Relaxed surfaces of SnAl2S4 (Fddd)

Miller indices refer to the conventional cell with roughly a = 20.3 Å, b = 20.3 Å, c = 11.9 Å. A slab's termination, or an adsorbate's site, needn't be the most stable one. Unless it was free, the lattice is the bulk crystal's, which may come from another functional.

A (120) slab (48 Al, 96 S and 24 Sn atoms), relaxed in r2SCAN+rVV10 with the first 78 atoms held:
168
Lattice="12.0667 0 0 6.0333 22.7674 0 0 0 28.7146" pbc="T T F"
S 6.091 8.219 11.648
S 9.108 19.569 11.665
S 3.029 0.708 11.856
S 9.041 0.703 11.866
S 6.043 12.087 11.867
S 12.054 12.098 11.869
S 11.892 8.336 11.966
S 14.909 19.75 11.951
Al 8.037 2.721 12.077
Al 5.021 14.1 12.079
Sn 4.525 5.681 12.22
Sn 7.542 17.028 12.238
Sn 13.575 17.028 12.238
Sn 10.558 5.607 12.256
Al 14.071 8.567 12.399
Al 17.087 19.955 12.397
S 5.859 2.952 12.511
S 14.909 14.305 12.526
S 3.007 10.586 12.61
S 9.062 10.58 12.62
S 6.043 21.969 12.609
S 12.054 21.957 12.608
S 12.124 3.069 12.828
S 9.108 14.486 12.812
Al 7.571 8.952 13.149
Al 10.588 20.317 13.158
Al 10.529 9.147 13.59
Al 13.546 20.549 13.581
S 8.992 3.613 13.927
S 5.976 15.03 13.91
S 3.026 7.514 14.129
S 9.038 7.52 14.118
S 6.024 18.898 14.13
S 12.079 18.91 14.131
S 3.191 3.794 14.213
S 12.241 15.148 14.228
Al 4.029 9.532 14.339
Al 7.046 20.912 14.342
Sn 4.525 1.071 14.5
Sn 10.558 1.071 14.5
Sn 13.575 12.418 14.519
Sn 7.542 12.492 14.482
Al 13.079 3.999 14.659
Al 10.063 15.378 14.661
S 6.208 9.763 14.773
S 9.225 21.116 14.788
S 6.046 6.001 14.87
S 12.057 6.013 14.871
S 9.059 17.397 14.872
S 15.071 17.391 14.882
S 12.009 9.88 15.091
S 15.026 21.297 15.074
Al 7.512 4.361 15.42
Al 4.496 15.763 15.411
Al 4.554 4.593 15.843
Al 13.604 15.959 15.852
S 3.074 10.424 16.189
S 6.091 21.841 16.173
S 12.076 2.942 16.392
S 6.021 2.953 16.393
S 9.041 14.325 16.391
S 15.096 14.331 16.381
S 8.875 10.605 16.475
S 11.892 21.959 16.49
Al 11.054 4.955 16.604
Al 8.037 16.344 16.602
Sn 16.592 19.303 16.744
Sn 7.542 7.883 16.763
Sn 13.575 7.883 16.763
Sn 10.558 19.229 16.781
Al 11.054 10.81 16.921
Al 14.071 22.189 16.924
S 5.859 16.574 17.035
S 3.029 1.434 17.145
S 9.041 1.44 17.135
S 8.875 5.16 17.05
S 6.021 12.812 17.132
S 12.076 12.824 17.134
S 10.125 4.868 7.179
S 5.998 17.544 7.243
S 2.761 6.245 7.304
Sn 12.45 3.848 7.775
S 11.828 8.336 7.983
Sn 7.701 3.339 8.074
S 5.866 8.431 8.087
S 9.067 1.054 8.204
Sn 4.461 14.206 8.171
S 8.984 19.834 8.18
S 15.335 20.108 8.192
S 6.107 12.178 8.269
Al 10.588 6.557 8.572
Al 4.405 6.838 8.621
Al 7.583 18.119 8.599
Al 16.65 18.374 8.707
Al 13.461 7.102 8.829
S 5.751 1.537 9.155
S 14.791 12.611 9.267
S 12.231 1.657 9.628
S 5.834 5.403 9.656
Al 6.942 7.388 9.747
S 9.291 12.875 9.664
S 8.968 16.728 9.668
S 15.148 16.98 9.682
Al 14.191 18.99 9.66
S 12.207 5.442 9.833
Al 10.064 18.671 9.767
Sn 13.422 22.428 9.757
Sn 4.6 10.641 9.918
Al 10.051 1.762 10.07
S 9.146 7.434 10.08
Al 7.107 13.075 10.059
Sn 10.538 10.245 10.232
S 5.983 15.096 10.29
Sn 7.74 21.408 10.256
S 3.015 3.808 10.421
S 9.024 3.809 10.383
S 2.896 7.73 10.401
S 12.132 15.208 10.419
S 12.134 19.016 10.4
S 6.031 19.057 10.431
Al 4.501 2.183 10.859
Al 13.562 13.531 10.868
Al 1.551 2.378 11.294
Al 10.595 13.791 11.259
S 3 5.283 17.267
S 12.047 16.57 17.276
Al 4.582 11.068 17.716
Al 7.62 22.535 17.774
Al 10.522 0.027 18.158
Al 7.545 11.366 18.155
Al 10.562 22.739 18.166
S 12.036 5.881 18.538
S 8.908 17.344 18.54
S 6.062 5.827 18.596
S 6.111 9.678 18.575
S 9.088 21.089 18.566
S 15.171 21.117 18.556
Sn 1.644 3.326 18.699
S 12 9.804 18.71
Sn 4.458 14.399 18.715
S 15.095 17.307 18.715
Sn 7.047 2.669 18.921
Al 13.11 11.825 18.932
Sn 10.634 14.334 19.102
Al 3.957 6.156 19.177
Al 12.903 17.464 19.155
S 0.182 0.622 19.318
S 9.052 7.927 19.32
S 2.918 8.134 19.28
S 3.257 11.957 19.326
S 11.926 19.471 19.281
Al 8.124 5.908 19.362
S 5.964 19.552 19.385
S 5.66 0.88 19.816
S 8.735 12.288 19.762
Al 4.79 17.799 19.893
Al 7.502 18.057 20.22
Al 10.596 6.535 20.267
Al 10.477 18.094 20.348
Al 13.594 6.746 20.376
S 12.143 12.744 20.72
S 9.297 4.794 20.798
S 2.923 5.045 20.806
Sn 10.486 10.715 20.84
S 11.886 16.41 20.836
S 6.061 16.443 20.956
S 12.015 7.379 21.717
S 8.938 18.745 21.72

A (351) slab (64 Al, 128 S and 32 Sn atoms), relaxed in r2SCAN+rVV10 with the first 85 atoms held:
224
Lattice="18.7521 0 0 6.0954 19.8636 0 0 0 27.9816" pbc="T T F"
Al 19.052 4.01 11.527
Sn 4.86 4.092 11.719
S 8.755 10.89 11.749
Sn 17.306 13.996 11.739
S 5.914 1.23 11.829
Al 12.415 6.39 11.816
S 18.356 11.139 11.845
Al 6.084 16.325 11.814
Al 9.427 4.076 11.935
Al 10.413 12.373 11.939
Al 21.84 14.021 11.925
S 15.053 1.178 12.092
S 9.522 1.818 12.149
S 11.543 8.453 12.148
S 18.914 1.835 12.155
S 20.931 8.466 12.153
S 12.585 11.76 12.166
S 21.954 11.769 12.167
S 14.614 18.392 12.152
S 23.98 18.398 12.152
S 18.472 19.009 12.239
S 15.479 9.185 12.253
S 9.171 19.091 12.271
Al 4.342 7.836 12.377
Sn 16.177 6.245 12.553
S 6.016 9.3 12.581
Sn 9.871 16.149 12.574
Al 14.442 16.216 12.776
Al 16.617 18.234 13.205
S 18.947 5.287 13.401
Sn 8.787 8.342 13.428
Sn 21.188 18.302 13.408
Al 20.621 6.751 13.605
S 9.484 5.402 13.729
S 12.586 15.442 13.743
S 21.888 15.359 13.711
S 3.009 2.817 13.814
S 12.378 2.827 13.816
S 4.032 6.12 13.828
S 13.42 6.134 13.833
S 6.049 12.752 13.826
S 15.441 12.769 13.833
S 7.079 16.052 13.829
S 16.445 16.058 13.829
S 9.911 13.409 13.889
Al 14.55 2.214 14.043
Al 15.537 10.511 14.046
Al 3.124 0.566 14.056
S 6.608 3.448 14.136
Sn 7.658 0.591 14.242
S 16.209 3.697 14.233
Al 12.549 8.197 14.165
S 19.05 13.357 14.152
Al 6.223 18.125 14.167
Sn 20.104 10.495 14.262
Al 5.912 10.577 14.454
Al 8.064 12.623 14.864
Sn 18.975 2.745 15.076
Sn 12.624 12.704 15.056
S 16.52 19.502 15.086
Al 7.753 5.074 15.151
S 13.679 9.843 15.166
Al 20.18 15.002 15.153
S 7.369 19.752 15.182
Al 12.083 1.122 15.276
Al 4.757 2.77 15.263
Al 17.192 12.688 15.272
S 4.065 9.791 15.429
S 4.871 0.519 15.504
S 14.255 0.509 15.503
S 6.897 7.147 15.489
S 16.284 7.141 15.49
S 7.927 10.448 15.493
S 17.287 10.43 15.486
S 9.944 17.079 15.49
S 19.308 17.066 15.485
S 10.84 7.84 15.608
S 20.142 7.758 15.576
S 23.244 17.797 15.59
Al 12.107 16.448 15.714
Sn 11.54 4.898 15.911
Sn 5.189 14.858 15.89
S 13.781 17.912 15.918
Al 16.112 4.965 16.113
Al 18.286 6.983 16.542
S 12.315 5.74 7.04
S 19.206 15.785 7.004
S 2.898 5.587 7.235
S 15.368 15.537 7.182
S 5.857 15.872 7.315
S 16.098 6.175 7.382
S 9.735 16.141 7.354
S 6.736 6.333 7.505
Al 12.165 3.702 7.734
Sn 17.405 3.112 7.947
Sn 10.321 12.807 7.999
Al 17.399 15.325 8.152
S 10.476 2.502 8.267
Al 4.841 5.454 8.267
Al 14.183 5.477 8.261
Al 7.814 15.516 8.267
S 1.069 2.268 8.355
S 4.154 12.337 8.449
Al 5.475 14.034 8.433
Sn 21.143 15.283 8.397
Sn 9.218 5.296 8.634
Al 15.07 13.949 8.639
S 14.109 3.232 8.667
Al 2.564 3.91 8.675
S 6.949 9.879 8.687
S 13.365 12.503 8.663
S 15.985 9.787 8.826
S 10.732 10.351 8.767
S 7.681 13.312 8.819
S 19.158 19.768 8.84
S 7.822 0.489 8.853
S 20.144 10.382 8.877
S 9.766 19.702 8.859
S 4.746 3.332 9.015
Al 16.164 7.591 9.041
S 17.114 13.207 9.038
Al 9.9 17.457 9.076
S 16.92 0.694 9.227
Al 6.751 7.734 9.272
Sn 20.477 7.983 9.447
Sn 14.374 17.965 9.412
Al 8.9 9.71 9.839
Al 21.087 19.687 9.924
S 17.217 16.586 10.057
Sn 7.323 19.86 10.109
S 14.181 6.691 10.223
Sn 13.221 9.874 10.169
S 4.885 6.939 10.281
S 7.935 16.679 10.28
Al 18.849 18.016 10.271
Sn 11.991 1.935 10.441
S 17.036 4.095 10.447
S 8.697 7.485 10.422
S 10.645 14.03 10.424
S 7.691 4.103 10.479
S 17.893 7.488 10.526
Sn 5.758 11.645 10.454
S 20.042 14.036 10.522
S 11.65 17.385 10.529
S 21.07 17.505 10.485
Al 7.798 1.752 10.634
Al 20.235 11.683 10.636
Al 12.81 13.412 10.634
S 2.141 4.844 10.697
Al 17.135 9.65 10.747
S 11.228 4.837 10.759
S 4.954 14.736 10.77
Al 10.886 19.502 10.805
S 14.437 14.895 10.865
Al 16.929 1.929 11.138
Sn 16.611 16.916 16.685
S 17.132 1.303 16.788
Sn 4.152 7.134 16.841
S 8.105 13.915 16.81
S 17.477 14.184 16.881
S 4.849 3.953 17.128
S 14.326 4.071 17.062
S 18.147 4.779 17.125
S 20.188 11.348 17.118
Al 9.715 15.495 17.054
S 7.74 1.348 17.231
S 8.692 4.834 17.212
S 10.729 11.349 17.225
S 11.856 14.777 17.223
S 21.232 14.787 17.166
S 11.454 2.088 17.314
Al 3.644 10.802 17.391
Al 10.883 9.072 17.492
Sn 15.108 9.379 17.502
S 14.371 12.023 17.465
S 5.285 12.248 17.516
Al 23.195 18.946 17.483
Al 7.79 6.92 17.579
Al 20.137 16.802 17.633
Sn 8.628 19.268 17.62
S 1.738 2.135 17.854
Al 20.043 9.222 17.859
Al 13.685 18.965 17.922
Sn 8.035 11.235 18.198
Al 9.716 1.099 18.372
S 18.239 8.191 18.443
Sn 14.869 1.705 18.483
Al 18.422 1.502 18.631
Al 3.162 3.64 18.636
S 9.013 8.476 18.6
S 21.374 18.376 18.621
S 11.695 5.611 18.697
Al 12.525 11.337 18.652
S 5.367 15.603 18.666
S 2.495 5.816 18.822
S 3.304 9.049 18.765
S 12.702 9.068 18.828
S 14.813 15.456 18.836
Sn 7.204 3.33 18.875
S 15.714 18.832 18.875
S 6.21 19.146 18.926
Al 17.03 14.706 19.038
Al 7.425 14.912 19.032
S 9.077 16.364 19.012
S 11.882 18.399 19.003
Al 13.855 5.026 19.115
Sn 20.04 13.366 19.132
S 18.443 16.482 19.129
S 6.08 6.958 19.151
Al 11.487 3.46 19.301
Al 14.637 13.237 19.447
Al 5.074 13.466 19.446
S 15.469 6.409 19.611
Sn 12.28 16.01 19.725
Al 4.491 5.6 19.766
Sn 17.646 5.166 19.851
S 17.026 2.573 20.003
S 9.634 2.535 20.12
S 16.652 12.978 20.345
S 13.408 3.211 20.403
S 12.729 12.624 20.416
S 7.143 13.195 20.377
S 22.022 12.838 20.507
S 4.341 3.585 20.577
